Relaxed structures from a DFT study of Fe on Hf's site in free-standing monolayer 1T-HfS2

They can include metastable forms and reference structures, such as a clean host or a free molecule. Learned potentials proposed many of the starting structures, and made any amorphous part.

A slab (FeHf35S72, charge +1, net moment 3 μB), relaxed in r2SCAN+rVV10:
108
Lattice="21.7999 0 0 -10.8999 18.8793 0 0 0 19" pbc="T T F"
S 1.668 0.963 8.145
S 5.414 1.045 8.057
S 9.072 1.046 8.065
S 12.727 1.046 8.065
S 16.385 1.044 8.057
S 20.132 0.963 8.144
S 0.001 4.179 8.065
S 3.612 4.167 8.058
S 7.258 4.191 8.066
S 10.9 4.194 8.066
S 14.541 4.191 8.065
S 18.188 4.167 8.057
S -1.815 7.33 8.064
S 1.816 7.33 8.065
S 5.442 7.335 8.065
S 9.082 7.343 8.066
S 12.718 7.343 8.066
S 16.357 7.335 8.064
S -3.635 10.488 8.063
S 0 10.485 8.06
S 3.635 10.488 8.064
S 7.27 10.499 8.065
S 10.9 10.499 8.067
S 14.53 10.499 8.065
S -5.46 13.642 8.065
S -1.82 13.637 8.06
S 1.82 13.637 8.06
S 5.46 13.642 8.065
S 9.097 13.668 8.059
S 12.702 13.669 8.059
S -7.281 16.789 8.066
S -3.645 16.787 8.065
S 0 16.784 8.064
S 3.644 16.787 8.065
S 7.282 16.789 8.065
S 10.9 16.954 8.147
Hf 3.636 0 9.501
Hf 7.268 0.001 9.499
Hf 10.901 0.001 9.499
Hf 14.534 0.001 9.5
Hf 18.166 0 9.5
Hf -1.817 3.147 9.502
Hf 1.815 3.148 9.502
Hf 5.447 3.145 9.503
Hf 9.082 3.149 9.501
Hf 12.717 3.148 9.5
Hf 16.352 3.147 9.501
Hf -3.634 6.293 9.498
Hf 0 6.292 9.494
Hf 3.633 6.293 9.499
Hf 7.267 6.292 9.501
Hf 10.9 6.293 9.503
Hf 14.532 6.293 9.5
Hf -5.45 9.439 9.498
Hf -1.816 9.44 9.496
Hf 1.815 9.44 9.496
Hf 5.45 9.439 9.499
Hf 9.085 9.439 9.502
Hf 12.715 9.44 9.502
Hf -7.266 12.585 9.499
Hf -3.632 12.587 9.496
Hf 0 12.586 9.494
Hf 3.632 12.587 9.497
Hf 7.267 12.586 9.499
Hf 10.899 12.589 9.505
Hf -9.081 15.73 9.504
Hf -5.451 15.734 9.495
Hf -1.817 15.731 9.496
Hf 1.817 15.732 9.497
Hf 5.45 15.734 9.495
Hf 9.08 15.732 9.504
Fe -10.899 18.877 9.499
S 0 1.926 10.857
S 3.62 2.09 10.935
S 7.256 2.093 10.933
S 10.9 2.096 10.934
S 14.544 2.094 10.933
S 18.18 2.09 10.935
S -1.804 5.213 10.941
S 1.803 5.214 10.942
S 5.44 5.238 10.933
S 9.08 5.243 10.937
S 12.72 5.243 10.937
S 16.359 5.238 10.932
S -3.631 8.381 10.932
S 0 8.382 10.932
S 3.63 8.381 10.933
S 7.265 8.392 10.934
S 10.9 8.394 10.938
S 14.535 8.392 10.934
S -5.457 11.545 10.933
S -1.818 11.537 10.931
S 1.818 11.537 10.931
S 5.457 11.545 10.933
S 9.084 11.549 10.934
S 12.716 11.549 10.934
S -7.287 14.711 10.943
S -3.641 14.689 10.932
S 0 14.686 10.931
S 3.641 14.689 10.932
S 7.287 14.712 10.943
S 10.9 14.7 10.937
S -5.484 17.834 10.942
S -1.827 17.833 10.933
S 1.827 17.833 10.933
S 5.484 17.835 10.941
S -9.233 17.918 10.856
S 9.232 17.917 10.857

A slab (FeHf35S72, charge +1, net moment 5 μB), relaxed in r2SCAN+rVV10:
108
Lattice="21.7999 0 0 -10.8999 18.8793 0 0 0 19" pbc="T T F"
S 20.007 1.032 7.949
S 12.704 1.043 8.041
S 16.32 1.055 7.971
S 0.038 4.187 8.006
S 10.879 4.198 8.05
S 14.51 4.208 8.012
S 18.145 4.216 7.968
S -1.813 7.345 8.038
S 16.347 7.355 8.04
S 3.633 16.776 8.043
S 7.292 16.751 8.014
S 5.39 1.012 8.131
S 9.061 1.04 8.076
S 3.62 4.157 8.068
S 7.246 4.184 8.076
S 1.823 7.335 8.055
S 5.44 7.335 8.067
S 9.071 7.35 8.065
S 12.703 7.359 8.052
S -3.634 10.5 8.072
S 0.003 10.49 8.064
S 3.636 10.488 8.067
S 7.268 10.502 8.071
S 10.899 10.513 8.082
S 14.528 10.512 8.08
S -1.822 13.637 8.089
S 1.818 13.632 8.067
S 5.461 13.633 8.062
S -5.455 13.654 8.115
S 9.11 13.665 8.078
S 12.717 13.704 8.138
S -3.652 16.774 8.112
S -0.01 16.775 8.073
S 1.709 0.933 8.181
S -7.278 16.786 8.177
S 10.946 16.929 8.187
Hf 18.19 0.037 9.332
Hf 19.963 3.105 9.326
Hf 16.342 3.151 9.418
Hf 7.258 0.001 9.529
Hf 10.9 0 9.499
Hf 14.542 -0.001 9.469
Hf 1.792 3.106 9.496
Hf 5.432 3.128 9.523
Hf 9.074 3.147 9.503
Hf 12.71 3.146 9.466
Hf -3.628 6.284 9.465
Hf -0.008 6.269 9.47
Hf 3.623 6.275 9.498
Hf 7.257 6.289 9.502
Hf 10.894 6.296 9.49
Hf 14.53 6.297 9.466
Hf -5.45 9.439 9.499
Hf -1.812 9.432 9.493
Hf 1.818 9.429 9.499
Hf 5.449 9.439 9.503
Hf 9.081 9.448 9.506
Hf 12.712 9.447 9.508
Hf -7.272 12.593 9.534
Hf -3.63 12.582 9.532
Hf 0.006 12.582 9.511
Hf 3.642 12.589 9.503
Hf 7.277 12.603 9.507
Hf 10.906 12.609 9.532
Hf -1.811 15.732 9.532
Hf 1.824 15.732 9.497
Hf 5.465 15.75 9.479
Hf 9.105 15.774 9.506
Fe -10.899 18.877 9.503
Hf -5.443 15.729 9.578
Hf -9.063 15.77 9.673
Hf -7.291 18.842 9.666
S -0.047 1.948 10.815
S 18.178 2.092 10.821
S 9.187 17.946 10.822
S 10.91 2.103 10.925
S 14.552 2.105 10.885
S -1.818 5.174 10.861
S 1.789 5.213 10.926
S 5.439 5.244 10.942
S 9.083 5.246 10.935
S 12.722 5.24 10.91
S 16.354 5.224 10.883
S -3.629 8.366 10.919
S -0.001 8.365 10.921
S 3.631 8.376 10.935
S 7.264 8.39 10.939
S 10.898 8.388 10.938
S 14.535 8.378 10.927
S -1.805 11.52 10.948
S 1.827 11.53 10.938
S 5.46 11.544 10.939
S 9.077 11.544 10.949
S 0.02 14.681 10.95
S 3.653 14.696 10.927
S 7.279 14.723 10.935
S 1.838 17.839 10.922
S 5.509 17.867 10.868
S 3.607 2.126 10.986
S 7.267 2.102 10.956
S -5.448 11.523 10.958
S 12.714 11.534 10.963
S -7.245 14.663 11.031
S -3.61 14.67 10.985
S 10.863 14.693 10.994
S -5.422 17.823 11.027
S -1.805 17.836 10.956
S -9.107 17.846 11.051

A slab (FeHf35S72, charge +1, net moment 5 μB), relaxed in r2SCAN+rVV10:
108
Lattice="21.7999 0 0 -10.8999 18.8793 0 0 0 19" pbc="T T F"
S 1.845 1.066 7.945
S 5.508 1.079 8.016
S 20.017 1.075 7.986
S 3.689 4.232 8.014
S 7.348 4.243 8.048
S 18.062 4.274 8.006
S 12.732 13.505 8.005
S 7.253 16.775 7.993
S 10.94 16.801 7.988
S 9.089 1.05 8.095
S 12.706 1.065 8.096
S 16.325 1.078 8.058
S 0.016 4.143 8.099
S 10.934 4.22 8.112
S 14.534 4.224 8.134
S 1.806 7.328 8.115
S 5.454 7.349 8.093
S 9.121 7.361 8.111
S -0.011 10.481 8.138
S 3.619 10.478 8.108
S 7.275 10.473 8.095
S 10.925 10.475 8.133
S -1.83 13.631 8.138
S 1.796 13.624 8.112
S 5.434 13.624 8.065
S 9.097 13.601 8.058
S -7.305 16.823 8.101
S -3.652 16.781 8.116
S -0.018 16.776 8.108
S 3.615 16.774 8.065
S -1.829 7.335 8.156
S 12.741 7.356 8.166
S 16.352 7.352 8.178
S -3.644 10.483 8.175
S 14.543 10.486 8.177
S -5.463 13.63 8.156
Hf 19.788 3.211 9.244
Hf 12.675 15.53 9.242
Fe 10.842 18.848 9.16
Hf 3.66 0.11 9.387
Hf 1.925 3.118 9.384
Hf 5.509 3.182 9.433
Hf 9.092 15.78 9.433
Hf 7.311 18.864 9.432
Hf 7.287 0.014 9.54
Hf 10.913 -0.002 9.532
Hf 9.101 3.156 9.525
Hf 3.655 6.306 9.539
Hf 7.283 6.305 9.524
Hf 5.454 9.453 9.531
Hf 3.63 12.586 9.535
Hf 7.257 12.61 9.487
Hf 1.814 15.731 9.536
Hf 5.456 15.737 9.484
Hf 3.648 18.86 9.488
Hf 12.699 3.144 9.553
Hf 16.28 3.119 9.558
Hf -3.642 6.34 9.626
Hf 0.015 6.26 9.558
Hf 10.911 6.3 9.58
Hf 14.53 6.293 9.62
Hf -5.449 9.44 9.617
Hf -1.797 9.441 9.581
Hf 1.819 9.429 9.558
Hf 9.072 9.427 9.553
Hf 12.714 9.437 9.62
Hf 10.84 12.54 9.558
Hf -7.231 12.555 9.625
Hf -3.623 12.603 9.581
Hf 0.003 12.589 9.577
Hf -1.826 15.742 9.558
Hf -5.473 15.764 9.559
S 9.133 17.861 10.786
S 7.276 2.123 10.938
S 18.251 2.107 10.862
S 3.745 2.165 10.871
S -1.809 5.104 10.916
S 1.831 5.15 10.929
S 5.475 5.242 10.937
S 3.654 14.697 10.948
S 7.295 14.713 10.901
S -7.385 14.76 10.916
S 10.95 14.753 10.861
S 5.489 17.842 10.901
S -5.526 17.891 10.93
S 0.517 1.519 11.014
S 10.904 2.095 10.979
S 14.542 2.068 10.981
S 9.08 5.244 10.978
S 12.712 5.229 11.022
S 16.361 5.211 11.015
S 0.012 8.35 11.001
S 3.643 8.375 10.98
S 7.265 8.397 10.979
S 10.884 8.395 11.022
S -1.815 11.539 11.018
S 1.827 11.531 10.99
S 5.461 11.549 10.956
S 9.061 11.561 10.98
S 12.693 11.564 11.014
S -3.664 14.716 11.001
S -0.001 14.697 10.99
S -1.826 17.848 10.981
S 1.831 17.835 10.957
S -9.33 18.575 11.017
S -3.616 8.385 11.054
S 14.536 8.393 11.055
S -5.447 11.556 11.053

A slab (FeHf35S72, charge +2, net moment 2 μB), relaxed in HSE06:
108
Lattice="21.8967 0 0 -10.9484 18.9631 0 0 0 19" pbc="T T F"
S 18.113 4.291 7.95
S 1.712 0.989 8.048
S 5.515 1.086 7.989
S 16.41 1.082 8.031
S 3.698 4.233 7.988
S 7.359 4.248 8.032
S 12.773 13.542 7.952
S 5.468 13.691 8.04
S 9.143 13.671 8.032
S 3.642 16.853 8.04
S 7.304 16.859 7.98
S 9.12 1.05 8.069
S 20.221 1.045 8.099
S 12.767 1.064 8.068
S 0.004 4.143 8.093
S 10.968 4.23 8.084
S 14.582 4.236 8.099
S -1.841 7.362 8.109
S 1.812 7.353 8.083
S 5.469 7.373 8.068
S 9.147 7.383 8.084
S 12.78 7.378 8.128
S 16.407 7.381 8.124
S -3.665 10.526 8.121
S -0.009 10.527 8.09
S 3.637 10.525 8.073
S 7.305 10.525 8.068
S 10.96 10.511 8.1
S 14.596 10.519 8.125
S -5.493 13.688 8.11
S -1.837 13.692 8.09
S 1.81 13.687 8.072
S -7.359 16.895 8.096
S -3.674 16.856 8.083
S -0.015 16.85 8.074
S 11.017 16.992 8.104
Hf 19.828 3.275 9.216
Hf 12.75 15.534 9.222
Hf 3.725 0.115 9.346
Hf 1.961 3.168 9.343
Fe 10.893 18.934 9.34
Hf 18.263 0 9.4
Hf 5.553 3.206 9.443
Hf 9.13 15.816 9.402
Hf 16.328 3.144 9.532
Hf 9.144 3.166 9.5
Hf 12.746 3.156 9.522
Hf 0.002 6.3 9.516
Hf 7.314 6.336 9.5
Hf 3.664 6.355 9.512
Hf -1.81 9.488 9.523
Hf 1.819 9.478 9.512
Hf 5.474 9.497 9.494
Hf 9.107 9.46 9.522
Hf 0.003 12.644 9.528
Hf 3.642 12.643 9.496
Hf 10.887 12.568 9.533
Hf -3.636 12.652 9.524
Hf 7.282 12.657 9.463
Hf -5.491 15.815 9.516
Hf -1.831 15.8 9.512
Hf 1.822 15.796 9.496
Hf 5.479 15.806 9.455
Hf 3.654 18.941 9.463
Hf -3.613 18.959 9.513
Hf 0.014 18.955 9.494
Hf 10.95 6.322 9.551
Hf 14.577 6.32 9.579
Hf -3.683 6.39 9.566
Hf 12.762 9.463 9.579
Hf 16.417 9.478 9.561
Hf -7.256 12.578 9.567
S 9.238 17.977 10.74
S 18.311 2.133 10.828
S 3.735 2.157 10.841
S 11.002 14.791 10.831
S 7.301 2.118 10.912
S 10.945 2.095 10.944
S 14.597 2.075 10.948
S -1.841 5.141 10.871
S 1.826 5.165 10.892
S 5.484 5.264 10.912
S 9.112 5.26 10.947
S 0.002 8.39 10.95
S 3.648 8.415 10.942
S 7.287 8.431 10.944
S 1.831 11.582 10.942
S 5.482 11.602 10.919
S 9.095 11.603 10.948
S -7.415 14.797 10.873
S -0.002 14.757 10.943
S 3.673 14.763 10.909
S 7.339 14.789 10.876
S -1.836 17.915 10.943
S 1.84 17.91 10.92
S 5.529 17.925 10.875
S -5.562 17.962 10.893
S 0.502 1.46 11.05
S 12.761 5.249 10.984
S 16.428 5.244 10.965
S -3.639 8.426 10.995
S 10.927 8.427 10.984
S 14.598 8.428 11.004
S -5.471 11.598 10.996
S -1.826 11.588 10.96
S 12.756 11.604 10.966
S -3.681 14.77 10.95
S -9.436 18.671 11.05

A slab (FeHf35S72, charge +2, net moment 2 μB), relaxed in HSE06:
108
Lattice="21.8967 0 0 -10.9484 18.9631 0 0 0 19" pbc="T T F"
S 16.438 1.088 7.873
S 9.118 1.064 8.048
S 12.791 1.064 8.005
S 20.346 1.108 8.032
S 14.626 4.23 8.042
S 0.066 4.268 8.035
S 18.269 4.256 8.013
S 3.649 10.51 8.044
S 5.48 13.627 8.017
S 1.797 13.686 8.01
S 7.34 16.725 7.968
S -0.03 16.862 8.021
S 3.628 16.852 7.956
S 1.81 1.073 8.121
S 5.446 1.063 8.097
S 3.68 4.232 8.052
S 7.317 4.224 8.072
S 10.968 4.227 8.061
S -1.826 7.403 8.065
S 1.837 7.385 8.061
S 5.489 7.362 8.065
S 9.145 7.374 8.101
S 12.788 7.392 8.108
S 16.426 7.406 8.095
S -0.023 10.542 8.053
S 7.312 10.478 8.07
S -3.678 10.562 8.102
S 9.136 13.572 8.064
S -1.869 13.707 8.067
S -3.71 16.867 8.087
S 10.962 10.543 8.156
S 14.574 10.585 8.151
S -5.538 13.733 8.15
S -7.447 16.854 8.244
S 12.724 13.835 8.277
S 10.681 17.209 8.651
Hf 18.233 0.039 9.136
Hf 14.597 -0.002 9.406
Hf -1.794 3.201 9.387
Hf 16.453 3.185 9.441
Hf 3.606 12.631 9.434
Hf 1.798 15.798 9.424
Hf 5.404 15.789 9.351
Hf 7.308 0.027 9.503
Hf 10.952 0.009 9.452
Fe 0.209 0.364 9.5
Hf 5.51 3.18 9.52
Hf 9.15 3.166 9.493
Hf 12.799 3.159 9.467
Hf 1.891 3.279 9.499
Hf -3.63 6.342 9.499
Hf 7.32 6.31 9.525
Hf 10.968 6.303 9.529
Hf 14.614 6.322 9.516
Hf -0.002 6.363 9.486
Hf 3.667 6.353 9.502
Hf 5.449 9.436 9.501
Hf -1.834 9.508 9.51
Hf 1.805 9.495 9.477
Hf 7.211 12.491 9.502
Hf -0.025 12.65 9.473
Hf -3.664 12.664 9.536
Hf 8.926 15.464 9.504
Hf -1.831 15.817 9.487
Hf 3.672 0.046 9.617
Hf 9.135 9.437 9.567
Hf -5.468 9.489 9.55
Hf 12.782 9.456 9.578
Hf 10.97 12.575 9.65
Hf 14.597 12.64 9.596
Hf -5.469 15.841 9.56
Hf -9.085 15.809 9.862
S 9.559 17.857 10.357
S 5.62 17.937 10.723
S 18.319 1.976 10.757
S 3.65 14.766 10.845
S 0.027 2.105 10.881
S 7.324 2.119 10.938
S 10.986 2.095 10.9
S 14.662 2.07 10.852
S -1.802 5.247 10.906
S 12.805 5.235 10.936
S 16.463 5.22 10.915
S 5.477 5.284 10.943
S 0.001 8.449 10.931
S 3.631 8.436 10.938
S -1.823 11.613 10.942
S 1.814 11.609 10.901
S 5.417 11.57 10.932
S 7.182 14.699 10.941
S 0.008 14.771 10.895
S -1.799 17.928 10.908
S 1.88 17.914 10.851
S 3.662 2.191 10.965
S 1.824 5.3 10.951
S 9.141 5.251 10.95
S -3.638 8.429 10.955
S 7.277 8.414 10.957
S 10.953 8.399 10.992
S 14.618 8.405 10.982
S -5.475 11.611 10.997
S 9.061 11.559 10.986
S 12.78 11.569 11.045
S 10.815 14.719 11.034
S -3.65 14.782 10.961
S -5.449 17.948 10.991
S -9.216 18.176 10.969
S -7.278 14.781 11.127

A slab (FeHf35S72, charge +2, net moment 4 μB), relaxed in HSE06:
108
Lattice="21.8967 0 0 -10.9484 18.9631 0 0 0 19" pbc="T T F"
S 20.085 1.045 7.971
S 16.322 1.103 7.954
S 3.794 4.286 7.993
S 14.508 4.266 8.041
S 18.153 4.277 7.956
S 9.134 13.531 7.994
S 1.731 1.036 8.135
S 5.468 1.064 8.121
S 9.121 1.067 8.113
S 12.755 1.057 8.09
S 0.018 4.138 8.09
S 10.913 4.237 8.122
S -1.819 7.362 8.093
S 1.847 7.361 8.127
S 12.736 7.394 8.125
S 16.41 7.388 8.095
S -3.643 10.53 8.111
S 0.007 10.528 8.113
S 3.667 10.524 8.144
S 14.584 10.53 8.119
S -5.468 13.696 8.103
S -1.816 13.688 8.114
S 1.832 13.69 8.111
S 5.496 13.681 8.126
S 12.761 13.695 8.126
S -3.649 16.848 8.1
S -7.305 16.857 8.097
S 0.006 16.85 8.105
S 3.662 16.855 8.089
S 7.372 16.877 8.087
S 10.916 16.945 8.137
S 7.306 4.232 8.151
S 5.491 7.379 8.16
S 9.11 7.383 8.174
S 7.304 10.517 8.161
S 10.937 10.52 8.155
Hf 18.147 0.141 9.255
Hf 19.897 3.174 9.254
Hf 2.071 3.279 9.253
Hf 9.144 15.529 9.251
Fe -10.835 18.897 9.323
Hf 16.318 3.219 9.425
Hf 14.553 -0.002 9.519
Hf 12.74 3.168 9.526
Hf -0.012 6.297 9.517
Hf 14.574 6.345 9.529
Hf -3.671 6.358 9.524
Hf -5.476 9.498 9.535
Hf -1.82 9.477 9.536
Hf 1.808 9.486 9.543
Hf -3.639 12.638 9.546
Hf -7.28 12.65 9.523
Hf 3.636 12.652 9.541
Hf -5.465 15.796 9.534
Hf -1.817 15.794 9.542
Hf 1.83 15.799 9.531
Hf 5.487 15.823 9.514
Hf -3.648 18.941 9.517
Hf -0.016 18.955 9.528
Hf 5.567 3.139 9.592
Hf 9.145 3.159 9.57
Hf 7.315 6.321 9.625
Hf 10.94 6.325 9.594
Hf 3.681 6.391 9.598
Hf 5.476 9.479 9.592
Hf 9.13 9.467 9.627
Hf 12.785 9.462 9.576
Hf -0.001 12.642 9.556
Hf 7.253 12.579 9.599
Hf 11.013 12.571 9.596
Hf -9.1 15.817 9.563
Hf -7.301 18.934 9.558
S 18.162 2.154 10.789
S 14.601 2.123 10.918
S 3.572 2.156 10.898
S -1.839 5.143 10.867
S 1.825 5.149 10.894
S 16.409 5.253 10.92
S 7.4 14.808 10.892
S 10.864 14.793 10.9
S -9.152 17.928 10.913
S 5.572 17.982 10.864
S -0.527 1.462 11.039
S 7.305 2.078 11.005
S 10.955 2.096 10.981
S 5.461 5.253 11.011
S 9.131 5.252 11.03
S 12.783 5.26 10.98
S -3.646 8.408 10.968
S -0.004 8.379 10.964
S 3.632 8.429 11.023
S 7.289 8.432 11.046
S 10.964 8.427 11.033
S 14.61 8.425 10.987
S -5.473 11.591 10.972
S -1.82 11.572 10.977
S 1.83 11.585 10.982
S 5.463 11.602 11.023
S 9.128 11.607 11.013
S 12.8 11.597 11.01
S -3.651 14.75 10.971
S -7.303 14.755 10.975
S 0.015 14.753 10.975
S 3.688 14.776 10.961
S -5.481 17.91 10.971
S -1.827 17.907 10.966
S 1.841 17.915 10.963
S 9.419 18.687 11.039

A slab (FeHf35S72, charge +1, net moment 5 μB), relaxed in HSE06:
108
Lattice="21.8967 0 0 -10.9484 18.9631 0 0 0 19" pbc="T T F"
S 1.851 1.07 7.959
S 5.527 1.082 8.014
S 16.395 1.078 8.041
S 20.109 1.082 7.987
S 3.701 4.246 8.015
S 7.372 4.256 8.037
S 18.122 4.295 7.973
S 12.781 13.546 7.973
S 9.131 13.66 8.041
S 7.286 16.849 7.984
S 10.991 16.875 7.987
S 9.122 1.049 8.082
S 12.758 1.063 8.077
S 0.015 4.15 8.104
S 10.972 4.232 8.091
S 14.586 4.238 8.107
S -1.839 7.363 8.136
S 1.809 7.354 8.105
S 5.47 7.376 8.082
S 9.151 7.386 8.091
S 12.786 7.382 8.138
S 16.415 7.381 8.147
S -3.663 10.527 8.148
S -0.012 10.525 8.118
S 3.63 10.522 8.092
S 7.299 10.517 8.076
S 10.963 10.513 8.107
S 14.6 10.525 8.147
S -5.491 13.689 8.135
S -1.84 13.69 8.118
S 1.803 13.683 8.095
S 5.454 13.686 8.051
S -0.021 16.846 8.092
S 3.631 16.844 8.051
S -7.347 16.901 8.104
S -3.675 16.853 8.105
Hf 19.849 3.235 9.212
Hf 12.727 15.572 9.212
Fe 10.897 18.933 9.193
Hf 3.679 0.114 9.389
Hf 1.938 3.129 9.389
Hf 5.534 3.195 9.429
Hf 9.134 15.849 9.416
Hf 7.343 18.95 9.416
Hf 7.316 0.008 9.529
Hf 16.338 3.131 9.53
Hf 9.137 3.165 9.507
Hf 12.748 3.153 9.527
Hf 0.007 6.285 9.544
Hf 3.664 6.332 9.529
Hf 7.309 6.331 9.507
Hf 1.822 9.468 9.538
Hf 5.472 9.492 9.51
Hf 9.105 9.463 9.527
Hf 3.643 12.64 9.516
Hf 10.88 12.584 9.53
Hf 7.284 12.663 9.465
Hf -5.502 15.826 9.543
Hf -1.838 15.807 9.538
Hf 1.819 15.798 9.516
Hf 5.48 15.806 9.472
Hf 3.66 18.939 9.466
Hf 0.009 18.956 9.511
Hf 10.952 6.323 9.554
Hf 14.584 6.318 9.589
Hf -3.672 6.371 9.594
Hf -1.811 9.481 9.553
Hf 12.763 9.471 9.589
Hf 16.417 9.478 9.582
Hf -7.267 12.598 9.593
Hf 0 12.642 9.555
Hf -3.643 12.654 9.553
S 18.317 2.126 10.835
S 11 14.8 10.834
S 9.176 17.94 10.771
S 7.309 2.128 10.924
S 3.766 2.174 10.868
S -1.838 5.129 10.886
S 1.832 5.179 10.917
S 5.497 5.266 10.924
S 5.482 11.598 10.932
S -7.426 14.807 10.885
S 3.667 14.759 10.927
S 7.327 14.773 10.88
S 1.836 17.911 10.933
S 5.509 17.922 10.88
S -5.547 17.96 10.917
S 0.545 1.518 11.041
S 10.949 2.1 10.955
S 14.597 2.076 10.953
S 12.762 5.249 10.99
S 16.423 5.235 10.98
S 9.118 5.264 10.955
S -3.642 8.422 11.019
S 0.002 8.388 10.976
S 3.654 8.415 10.96
S 7.293 8.433 10.955
S 10.927 8.428 10.99
S 14.594 8.426 11.019
S -5.476 11.598 11.018
S -1.829 11.586 10.988
S 1.83 11.58 10.966
S 9.096 11.604 10.953
S 12.746 11.605 10.979
S -3.683 14.771 10.976
S -0.005 14.757 10.966
S -1.834 17.92 10.96
S -9.361 18.677 11.04

A slab (FeHf35S72, charge +1, net moment 3 μB), relaxed in HSE06:
108
Lattice="21.8967 0 0 -10.9484 18.9631 0 0 0 19" pbc="T T F"
S 1.683 0.971 8.148
S 20.216 0.971 8.146
S 5.445 1.052 8.061
S 9.117 1.052 8.068
S 12.785 1.051 8.068
S 16.456 1.051 8.061
S 0.005 4.2 8.069
S 3.634 4.188 8.062
S 7.295 4.211 8.071
S 10.951 4.213 8.069
S 14.607 4.21 8.069
S 18.267 4.188 8.059
S -1.822 7.365 8.066
S 1.829 7.365 8.068
S 5.47 7.368 8.07
S 9.124 7.376 8.071
S 12.776 7.375 8.068
S 16.431 7.368 8.065
S -3.649 10.535 8.065
S 0.004 10.533 8.063
S 3.655 10.535 8.07
S 7.304 10.545 8.071
S 10.95 10.543 8.071
S 14.597 10.545 8.066
S -5.481 13.702 8.067
S -1.824 13.698 8.063
S 1.831 13.698 8.065
S 5.486 13.701 8.071
S 9.139 13.724 8.064
S 12.761 13.724 8.06
S -7.307 16.864 8.069
S -3.656 16.862 8.068
S 0.003 16.859 8.068
S 3.661 16.861 8.07
S 7.314 16.862 8.071
S 10.95 17.02 8.146
Fe 0.003 0.001 9.5
Hf 3.666 0 9.5
Hf 7.308 0 9.499
Hf 10.953 0 9.5
Hf 14.598 0 9.5
Hf 18.24 0 9.5
Hf -1.828 3.171 9.499
Hf 1.834 3.171 9.502
Hf 5.479 3.162 9.506
Hf 9.127 3.163 9.502
Hf 12.775 3.163 9.501
Hf 16.424 3.161 9.504
Hf -3.649 6.324 9.496
Hf 0.002 6.322 9.491
Hf 3.654 6.326 9.501
Hf 7.304 6.321 9.503
Hf 10.951 6.321 9.502
Hf 14.598 6.32 9.499
Hf -5.471 9.481 9.496
Hf -1.82 9.483 9.495
Hf 1.825 9.484 9.497
Hf 5.477 9.483 9.502
Hf 9.128 9.48 9.503
Hf 12.774 9.48 9.5
Hf -7.294 12.637 9.498
Hf -3.644 12.643 9.495
Hf 0.003 12.643 9.495
Hf 3.65 12.644 9.499
Hf 7.299 12.64 9.503
Hf 10.951 12.641 9.507
Hf -9.114 15.792 9.499
Hf -5.47 15.802 9.493
Hf -1.821 15.8 9.497
Hf 1.827 15.801 9.498
Hf 5.476 15.803 9.496
Hf 9.121 15.793 9.502
S 0.001 1.944 10.855
S 3.642 2.1 10.931
S 7.293 2.101 10.93
S 10.951 2.105 10.931
S 14.609 2.103 10.93
S 18.262 2.102 10.929
S -1.809 5.24 10.936
S 1.813 5.24 10.939
S 5.468 5.262 10.931
S 9.124 5.266 10.935
S 12.779 5.267 10.933
S 16.434 5.264 10.928
S -3.644 8.419 10.927
S 0.002 8.421 10.927
S 3.649 8.419 10.932
S 7.3 8.429 10.933
S 10.952 8.431 10.934
S 14.603 8.429 10.928
S -5.478 11.596 10.928
S -1.824 11.588 10.927
S 1.827 11.588 10.93
S 5.483 11.596 10.933
S 9.127 11.599 10.932
S 12.777 11.599 10.93
S -7.314 14.775 10.937
S -3.653 14.752 10.927
S 0.002 14.751 10.929
S 3.658 14.753 10.93
S 7.319 14.775 10.941
S 10.953 14.763 10.931
S -5.503 17.912 10.939
S -1.832 17.912 10.93
S 1.836 17.912 10.931
S 5.507 17.913 10.939
S -9.265 17.993 10.853
S 9.268 17.993 10.855
